Relaxed structures: P4132 Nb3Al2C(110) on Fm-3m Au(110)

1 cell of Nb3Al2C(110) on 6 of Au(110), with [001] along [1-1-1]; the film is strained by +0.6% and +0.6% in the plane and −0.2% along its normal. The learned potential PET-MAD placed the film on the substrate, for up to three pairs of terminations. DFT then relaxed up to 6 Å on each side of the interface, with the rest of the substrate held and the rest of the film rigid, and the same atoms of each slab alone.

The interface (24 Al, 48 Au, 12 C and 36 Nb atoms), relaxed in r2SCAN+rVV10:
120
Lattice="5.8147 4.1116 0 -5.8147 8.2232 0 0 0 40.32" pbc="T T F"
Au -1.448 2.052 7.363
Au 1.46 2.052 7.363
Au -4.355 6.164 7.363
Au -1.448 6.164 7.363
Au 1.46 6.164 7.363
Au -1.448 10.275 7.363
Au -2.903 4.108 8.622
Au 0.005 4.108 8.622
Au 2.912 4.108 8.622
Au -5.81 8.22 8.622
Au -2.903 8.219 8.622
Au 0.005 8.22 8.622
Au -1.45 2.054 10.206
Au 1.458 2.054 10.206
Au -4.357 6.166 10.206
Au -1.45 6.166 10.206
Au 1.458 6.166 10.206
Au -1.45 10.278 10.206
Au 0.002 0.001 11.62
Au -2.906 4.112 11.62
Au 0.002 4.112 11.62
Au 2.909 4.112 11.62
Au -2.906 8.224 11.62
Au 0.001 8.224 11.62
Au 1.47 2.146 13.015
Au -1.452 6.165 12.996
Au 4.258 6.189 13.124
Au 1.368 6.139 13.166
Au 1.503 10.188 13.219
Au -1.366 10.348 13.161
Au -5.665 8.328 14.324
Au -2.847 8.326 14.421
Au -0.14 4.036 14.637
Au 2.802 4.059 14.571
Au 2.708 8.04 14.709
Au -0.05 8.318 14.721
Au -1.868 6.13 15.68
Au 1.57 1.913 15.907
Au 4.066 5.946 16.051
Au 1.116 6.009 16.247
Au -0.938 11.493 16.486
Au 1.443 9.723 16.888
Au -1.71 8.687 17.038
Au -0.019 3.469 17.486
Au 2.964 7.613 18.044
Au -4.466 8.286 18.021
Au 2.844 2.819 18.201
Au -1.013 6.135 18.191
Al 0.523 8.079 18.695
Al -0.393 10.543 18.766
Nb 4.428 5.269 18.855
Nb 1.642 5.194 18.956
Nb -3.309 5.89 19.782
Nb -2.368 8.65 19.824
Al 1.088 2.363 19.917
Al -0.977 4.01 19.879
C 3.062 5.259 20.52
Al -5.113 8.046 20.576
Al -0.505 6.532 20.653
Nb 2.259 7.322 20.947
Nb 3.757 3.167 20.965
Nb 0.089 9.343 21.326
Nb -1.081 1.797 21.775
Nb 1.313 4.594 21.793
C -3.548 5.277 21.808
C -2.076 9.34 21.831
Nb -2.809 7.3 22.288
Nb 1.783 1.783 22.634
Nb -1.581 4.593 22.635
C 0.105 3.198 23.055
Al 0.123 6.955 23.106
Al 0.086 11.769 23.081
Al 3.414 4.001 23.761
Al 2.614 6.5 23.757
Nb -1.38 9.371 23.912
Nb 1.581 9.352 23.899
Nb -0.392 1.803 24.705
Nb 0.597 4.59 24.707
Al -3.849 8.115 24.849
Al -1.76 6.507 24.852
Al 2.375 2.392 25.554
Al -2.169 4.005 25.552
C 0.1 9.366 25.558
Nb 0.849 7.312 25.96
Nb -0.644 11.418 25.962
Nb 3.011 5.251 26.36
C -0.624 1.141 26.805
C 0.832 5.254 26.805
Nb -4.005 5.919 26.804
Nb -1.605 8.7 26.806
Nb 0.105 3.196 27.249
Nb -1.116 5.916 27.648
Nb -4.493 8.702 27.652
Al 3.022 2.839 28.048
C -2.806 7.306 28.048
Al 3.001 7.667 28.044
Al 0.515 8.123 28.765
Al -0.308 10.603 28.767
Nb 1.564 5.236 28.89
Nb 4.455 5.272 28.891
Nb -3.302 5.92 29.699
Nb -2.311 8.698 29.692
Al 1.146 2.39 29.807
Al -0.941 4.006 29.804
Al -0.547 6.503 30.508
Al -5.061 8.113 30.509
C 3.008 5.252 30.67
Nb 3.749 3.196 30.933
Nb 2.269 7.308 30.929
Nb 0.098 9.365 31.416
Nb -1.024 1.836 31.754
Nb 1.225 4.551 31.752
C -3.514 5.197 31.872
C -2.104 9.408 31.867
Nb -2.813 7.306 32.162
Nb 1.751 1.764 32.469
Nb -1.551 4.628 32.468
C 0.096 3.197 32.899
Al 0.149 6.861 32.928
Al 0.058 11.859 32.927

The strained slab of P4132 Nb3Al2C(110) alone (24 Al, 12 C and 36 Nb atoms), relaxed in r2SCAN+rVV10:
72
Lattice="5.8147 4.1116 0 -5.8147 8.2232 0 0 0 28" pbc="T T F"
Al 0.58 8.177 6.942
Al -0.401 10.596 6.942
Nb 1.602 5.117 7.186
Nb 4.394 5.432 7.186
Nb -3.244 5.88 7.927
Nb -2.39 8.78 7.927
Al 1.165 2.441 7.96
Al -0.984 3.997 7.962
Al -0.56 6.545 8.6
Al -5.074 8.117 8.599
C 2.997 5.276 8.699
Nb 3.735 3.18 9.052
Nb 2.26 7.371 9.052
Nb 0.09 9.387 9.502
Nb -1.105 1.81 9.915
Nb 1.285 4.628 9.915
C -3.55 5.307 9.925
C -2.085 9.355 9.925
Nb -2.817 7.331 10.385
Nb 1.767 1.823 10.769
Nb -1.586 4.616 10.769
C 0.09 3.219 11.156
Al 0.093 6.97 11.157
Al 0.087 11.804 11.156
Al 3.406 4.02 11.867
Al 2.589 6.53 11.868
Nb -1.391 9.401 12.009
Nb 1.57 9.374 12.01
Nb -0.405 1.825 12.815
Nb 0.585 4.612 12.816
Al -1.772 6.529 12.961
Al -3.861 8.137 12.958
Al 2.363 2.414 13.664
Al -2.181 4.027 13.661
C 0.088 9.389 13.667
Nb 0.837 7.335 14.069
Nb -0.656 11.441 14.071
Nb 2.999 5.274 14.469
C -0.636 1.163 14.914
C 0.819 5.276 14.915
Nb -4.017 5.941 14.913
Nb -1.618 8.723 14.915
Nb 0.093 3.219 15.358
Nb -1.128 5.938 15.757
Nb -4.506 8.724 15.761
Al 3.01 2.862 16.157
C -2.818 7.329 16.157
Al 2.989 7.69 16.154
Al 0.503 8.146 16.874
Al -0.32 10.625 16.877
Nb 1.552 5.259 16.999
Nb 4.443 5.294 17
Nb -3.314 5.942 17.808
Nb -2.323 8.721 17.801
Al 1.134 2.413 17.916
Al -0.953 4.028 17.914
Al -0.559 6.526 18.617
Al -5.073 8.136 18.618
C 2.996 5.275 18.779
Nb 3.737 3.219 19.043
Nb 2.257 7.331 19.038
Nb 0.086 9.388 19.525
Nb -1.036 1.859 19.863
Nb 1.213 4.574 19.861
C -3.526 5.219 19.981
C -2.117 9.431 19.976
Nb -2.825 7.328 20.272
Nb 1.738 1.786 20.578
Nb -1.563 4.651 20.577
C 0.084 3.22 21.008
Al 0.137 6.883 21.037
Al 0.045 11.882 21.036

The interface (24 Al, 48 Au, 12 C and 36 Nb atoms), relaxed in r2SCAN+rVV10:
120
Lattice="5.8147 4.1116 0 -5.8147 8.2232 0 0 0 40.32" pbc="T T F"
Au -1.448 2.052 7.45
Au 1.46 2.052 7.45
Au -4.355 6.164 7.45
Au -1.448 6.164 7.45
Au 1.46 6.164 7.45
Au -1.448 10.275 7.45
Au -2.903 4.108 8.709
Au 0.005 4.108 8.709
Au 2.912 4.108 8.709
Au -5.81 8.22 8.709
Au -2.903 8.219 8.709
Au 0.005 8.22 8.709
Au -1.45 2.054 10.293
Au 1.458 2.054 10.293
Au -4.357 6.166 10.293
Au -1.45 6.166 10.293
Au 1.458 6.166 10.293
Au -1.45 10.278 10.293
Au 0.002 0.001 11.707
Au -2.906 4.112 11.707
Au 0.002 4.112 11.707
Au 2.909 4.112 11.707
Au -2.906 8.224 11.707
Au 0.001 8.224 11.707
Au 1.458 6.207 13.091
Au 1.463 2.013 13.185
Au -1.377 2.054 13.167
Au -1.512 6.167 13.194
Au 1.418 10.245 13.203
Au -1.518 10.325 13.198
Au 0.045 4.122 14.516
Au -0.222 8.234 14.54
Au -2.817 4.131 14.614
Au 3.028 4.285 14.604
Au -3.034 8.199 14.629
Au -0.032 11.832 15.006
Au 1.286 6.319 15.821
Au -1.012 1.829 16.042
Au 1.836 2.384 16.061
Au 1.218 9.684 16.369
Au -1.818 6.326 16.524
Au -1.517 9.261 16.923
Au 0.109 4.264 17.273
Au -4.11 8.149 17.266
Au 3.076 7.776 17.389
Au 2.718 5.035 17.943
Au -0.864 11.68 17.94
Au 0.328 7.43 18.168
Nb -0.55 2.169 18.9
Nb 2.434 2.181 18.919
Al -1.572 5.118 19.047
Al -2.277 7.673 18.979
Al 0.959 4.588 19.739
Al -4.863 8.052 19.731
C 0.957 8.419 20.007
Nb -0.712 9.797 20.142
Nb 2.619 7.006 20.169
Nb 3.87 4.289 20.529
C -1.225 2.229 20.936
C 3.127 2.255 20.932
Nb -3.588 5.758 20.906
Nb -0.301 6.94 20.934
Nb 0.945 2.215 21.404
Nb -1.219 4.267 21.776
Nb -2.683 8.429 21.758
Al 1.578 5.094 22.208
C -1.954 6.349 22.236
Al 0.33 11.701 22.202
Al 1.994 7.596 22.912
Al -0.09 9.206 22.908
Nb 3.388 2.882 23.032
Nb 4.332 5.686 23.036
Nb -3.435 6.341 23.838
Nb -0.478 6.345 23.85
Al 1.367 0.98 23.992
Al 0.54 3.474 23.99
Al -1.951 3.93 24.691
C 3.86 4.282 24.697
Al -1.957 8.751 24.693
Nb 2.174 5.673 25.098
Nb -0.268 11.12 25.101
Nb 0.951 8.398 25.498
Nb -0.758 1.561 25.943
Nb 2.664 2.896 25.945
C -4.136 6.341 25.943
C 0.227 6.342 25.944
Nb -1.955 6.343 26.387
Nb 0.202 4.285 26.786
Nb -4.112 8.396 26.791
C 0.952 2.229 27.188
Al 3.226 7.593 27.19
Al -1.32 9.202 27.195
Al 4.902 3.481 27.899
Al 2.815 5.091 27.898
Nb 0.447 6.999 28.041
Nb 1.46 9.791 28.042
Nb 2.43 2.201 28.849
Nb -0.524 2.254 28.848
Al -1.536 5.088 28.961
Al -2.373 7.592 28.963
C 0.952 8.392 29.65
Al 0.961 4.669 29.718
Al -4.87 8.012 29.719
Nb 2.655 7.026 30.035
Nb -0.751 9.765 30.039
Nb 3.857 4.283 30.41
C -1.244 2.183 30.923
C 3.143 2.272 30.928
Nb -3.824 5.612 31.057
Nb -0.09 7.062 31.057
Nb 0.946 2.224 31.369
Nb -1.226 4.28 31.641
Nb -2.686 8.397 31.639
C -1.958 6.338 31.725
Al 1.547 4.984 32.33
Al 0.354 11.794 32.323
Al 2.104 7.589 32.838
Al -0.198 9.194 32.843
Nb 3.521 2.889 32.862
Nb 4.202 5.662 32.856

The strained slab of P4132 Nb3Al2C(110) alone (24 Al, 12 C and 36 Nb atoms), relaxed in r2SCAN+rVV10:
72
Lattice="5.8147 4.1116 0 -5.8147 8.2232 0 0 0 26.88" pbc="T T F"
Nb 2.359 2.117 6.535
Nb -0.469 2.329 6.535
Al -1.553 4.988 6.521
Al -2.372 7.681 6.521
Al 1.069 4.635 7.061
Al -4.995 8.034 7.061
C 0.945 8.39 7.551
Nb 2.658 7.028 7.702
Nb -0.769 9.753 7.702
Nb 3.852 4.279 7.947
Nb -3.621 5.76 8.349
Nb -0.303 6.91 8.349
C -1.19 2.207 8.463
C 3.079 2.239 8.462
Nb 0.945 2.223 8.972
Nb -1.259 4.274 9.308
Nb -2.666 8.395 9.308
Al 1.554 5.081 9.656
C -1.962 6.335 9.691
Al 0.336 11.7 9.656
Al 1.978 7.58 10.402
Al -0.089 9.201 10.402
Nb 3.393 2.879 10.525
Nb 4.312 5.677 10.525
Nb -3.439 6.316 11.323
Nb -0.486 6.353 11.324
Al 1.354 0.964 11.499
Al 0.537 3.481 11.498
Al -1.958 3.924 12.183
C 3.853 4.276 12.189
Al -1.965 8.746 12.185
Nb 2.166 5.667 12.59
Nb -0.275 11.114 12.593
Nb 0.943 8.392 12.991
Nb -0.766 1.555 13.435
Nb 2.656 2.89 13.437
C -4.144 6.335 13.435
C 0.219 6.337 13.436
Nb -1.963 6.338 13.879
Nb 0.194 4.279 14.278
Nb -4.12 8.39 14.283
C 0.944 2.224 14.68
Al 3.219 7.587 14.683
Al -1.328 9.196 14.688
Al 4.895 3.476 15.392
Al 2.807 5.086 15.39
Nb 0.44 6.993 15.533
Nb 1.452 9.785 15.535
Nb -0.531 2.248 16.34
Nb 2.422 2.195 16.342
Al -1.544 5.082 16.453
Al -2.38 7.586 16.455
C 0.945 8.386 17.142
Al 0.953 4.663 17.211
Al -4.878 8.006 17.212
Nb 2.647 7.02 17.527
Nb -0.759 9.759 17.532
Nb 3.849 4.277 17.902
C -1.251 2.178 18.415
C 3.135 2.266 18.42
Nb -3.832 5.606 18.549
Nb -0.098 7.056 18.55
Nb 0.938 2.219 18.861
Nb -1.233 4.274 19.133
Nb -2.694 8.391 19.132
C -1.965 6.332 19.218
Al 1.539 4.979 19.822
Al 0.347 11.789 19.815
Nb 4.195 5.656 20.349
Al 2.096 7.584 20.33
Al -0.205 9.189 20.335
Nb 3.513 2.883 20.354

The interface (24 Al, 48 Au, 12 C and 36 Nb atoms), relaxed in r2SCAN+rVV10:
120
Lattice="5.8147 4.1116 0 -5.8147 8.2232 0 0 0 40.32" pbc="T T F"
Au -1.448 2.052 7.333
Au 1.46 2.052 7.333
Au -4.355 6.164 7.333
Au -1.448 6.164 7.333
Au 1.46 6.164 7.333
Au -1.448 10.275 7.333
Au -2.903 4.108 8.592
Au 0.005 4.108 8.592
Au 2.912 4.108 8.592
Au -5.81 8.22 8.592
Au -2.903 8.219 8.592
Au 0.005 8.22 8.592
Au -1.45 2.054 10.175
Au 1.458 2.054 10.175
Au -4.357 6.166 10.175
Au -1.45 6.166 10.175
Au 1.458 6.166 10.175
Au -1.45 10.278 10.175
Au 0.002 0.001 11.59
Au -2.906 4.112 11.59
Au 0.002 4.112 11.59
Au 2.909 4.112 11.59
Au -2.906 8.224 11.59
Au 0.001 8.224 11.59
Au -1.508 6.176 12.983
Au 1.463 6.16 13.028
Au -1.389 2.016 13.131
Au 1.46 2.01 13.117
Au -1.48 10.293 13.098
Au 1.42 10.276 13.085
Au 0.094 4.163 14.42
Au -0.14 8.262 14.431
Au 2.968 4.109 14.472
Au 2.873 8.057 14.459
Au -3 8.26 14.595
Au 0.003 12.259 14.641
Au -1.678 6.055 15.727
Au 1.092 6.258 15.971
Au 1.344 10.08 16.017
Au -0.761 2.245 16.075
Au 2.06 2.185 16.264
Au -1.063 10.965 16.93
Au 2.994 4.788 17.126
Au -0.571 8.191 17.224
Au 2.884 7.961 17.26
Au 0.678 0.646 17.991
Au -0.445 5.052 18.084
Au -2.902 6.84 18.145
Al -2.493 9.406 18.512
Al -1.098 2.547 18.637
Nb 0.463 10.009 19.207
Nb 1.94 5.949 19.326
Nb 4.025 3.824 19.566
C 1.193 7.984 19.864
C 1.91 3.914 20.025
Nb -2.744 4.639 19.973
Nb -0.684 7.24 19.954
C -5.394 7.894 19.998
Nb 1.237 1.867 20.444
Nb 0.035 4.514 20.908
Nb -3.483 7.321 20.928
Al 4.13 6.3 21.201
Al -1.769 9.661 21.156
C -1.703 5.95 21.307
Al 0.762 9.23 21.929
Al 1.597 6.773 21.96
Nb 2.63 3.905 22.138
Nb -0.246 12.109 22.109
Nb -2.213 4.552 22.914
Nb -1.227 7.355 22.911
Al 0.148 2.627 23.054
Al -3.572 9.261 23.052
C 4.105 3.893 23.768
Al 0.564 5.138 23.77
Al -4.007 6.748 23.76
Nb 3.355 5.947 24.167
Nb -0.967 10.064 24.165
Nb 1.195 8.003 24.565
Nb -0.006 0.447 25.009
Nb 2.393 3.229 25.012
C -2.44 3.893 25.01
C -0.984 8.006 25.011
Nb -1.711 5.948 25.454
Nb -0.495 3.23 25.858
Nb -2.932 8.667 25.853
C 1.194 1.836 26.255
Al 1.196 5.593 26.262
Al 1.195 10.416 26.257
Al 3.692 5.144 26.966
Al -1.301 10.862 26.965
Nb -0.281 8.002 27.109
Nb 2.67 8.012 27.109
Nb 1.688 3.238 27.9
Nb -5.118 8.662 27.899
Al -0.661 5.147 28.045
Al -2.765 6.752 28.044
Al -1.09 2.646 28.756
C 1.192 8.005 28.773
Al -2.335 9.252 28.755
Nb 1.937 5.96 29.147
Nb 0.452 10.05 29.144
Nb 4.099 3.894 29.536
C 1.942 3.883 29.986
Nb -2.889 4.575 30.013
Nb -0.54 7.323 30.013
C -5.372 8.012 29.981
Nb 1.19 1.836 30.399
Nb 0.006 4.545 30.867
Nb -3.437 7.356 30.865
C -1.716 5.95 31.261
Al 4.093 6.27 31.28
Al -1.709 9.742 31.28
Nb 2.582 3.975 31.987
Al 1.561 6.738 32.013
Al 0.818 9.27 32.012
Nb -0.203 12.041 31.982
Nb -2.299 4.617 32.736
Nb -1.146 7.286 32.739
Al 0.19 2.681 32.962
Al -3.615 9.219 32.961

The strained slab of P4132 Nb3Al2C(110) alone (24 Al, 12 C and 36 Nb atoms), relaxed in r2SCAN+rVV10:
72
Lattice="5.8147 4.1116 0 -5.8147 8.2232 0 0 0 28" pbc="T T F"
Al -1.173 2.653 6.961
Al -2.254 9.221 6.961
C 1.194 7.993 7.054
Nb 2.004 5.952 7.446
Nb 0.384 10.034 7.446
Nb 4.1 3.88 7.72
C 1.872 3.896 7.986
C -5.3 7.979 7.986
Nb -2.938 4.522 8.098
Nb -0.489 7.352 8.098
Nb 1.194 1.825 8.463
Nb -0.015 4.562 8.939
Nb -3.413 7.312 8.939
C -1.714 5.937 9.262
Al 4.093 6.284 9.391
Al -1.705 9.702 9.391
Al 1.606 6.745 10.078
Al 0.782 9.24 10.077
Nb 2.621 3.898 10.181
Nb -0.234 12.089 10.18
Nb -2.217 4.561 10.991
Nb -1.21 7.313 10.991
Al 0.163 2.631 11.118
Al -3.591 9.245 11.117
C 4.1 3.882 11.819
Al 0.554 5.123 11.842
Al -3.98 6.752 11.84
Nb 3.355 5.935 12.242
Nb -0.967 10.052 12.24
Nb 1.194 7.991 12.64
Nb -0.007 0.436 13.084
Nb 2.393 3.217 13.086
C -2.441 3.881 13.085
C -0.985 7.994 13.086
Nb -1.711 5.936 13.529
Nb -0.495 3.218 13.932
Nb -2.933 8.656 13.928
C 1.194 1.825 14.33
Al 1.195 5.582 14.337
Al 1.194 10.404 14.332
Al 3.691 5.132 15.041
Al -1.302 10.851 15.039
Nb -0.282 7.991 15.184
Nb 2.669 8 15.184
Nb 1.688 3.227 15.975
Nb -5.118 8.65 15.974
Al -0.661 5.136 16.12
Al -2.765 6.74 16.119
Al -1.091 2.635 16.831
C 1.192 7.994 16.848
Al -2.336 9.241 16.83
Nb 1.937 5.948 17.222
Nb 0.451 10.039 17.219
Nb 4.099 3.882 17.61
C 1.941 3.871 18.061
Nb -2.889 4.563 18.088
Nb -0.54 7.311 18.088
C -5.373 8.001 18.056
Nb 1.19 1.824 18.474
Nb 0.006 4.533 18.942
Nb -3.438 7.344 18.94
C -1.716 5.939 19.336
Al 4.093 6.258 19.355
Al -1.709 9.731 19.355
Nb 2.582 3.963 20.062
Al 1.561 6.727 20.088
Al 0.817 9.258 20.087
Nb -0.203 12.029 20.057
Nb -2.299 4.605 20.811
Nb -1.147 7.274 20.814
Al 0.189 2.669 21.037
Al -3.615 9.207 21.036
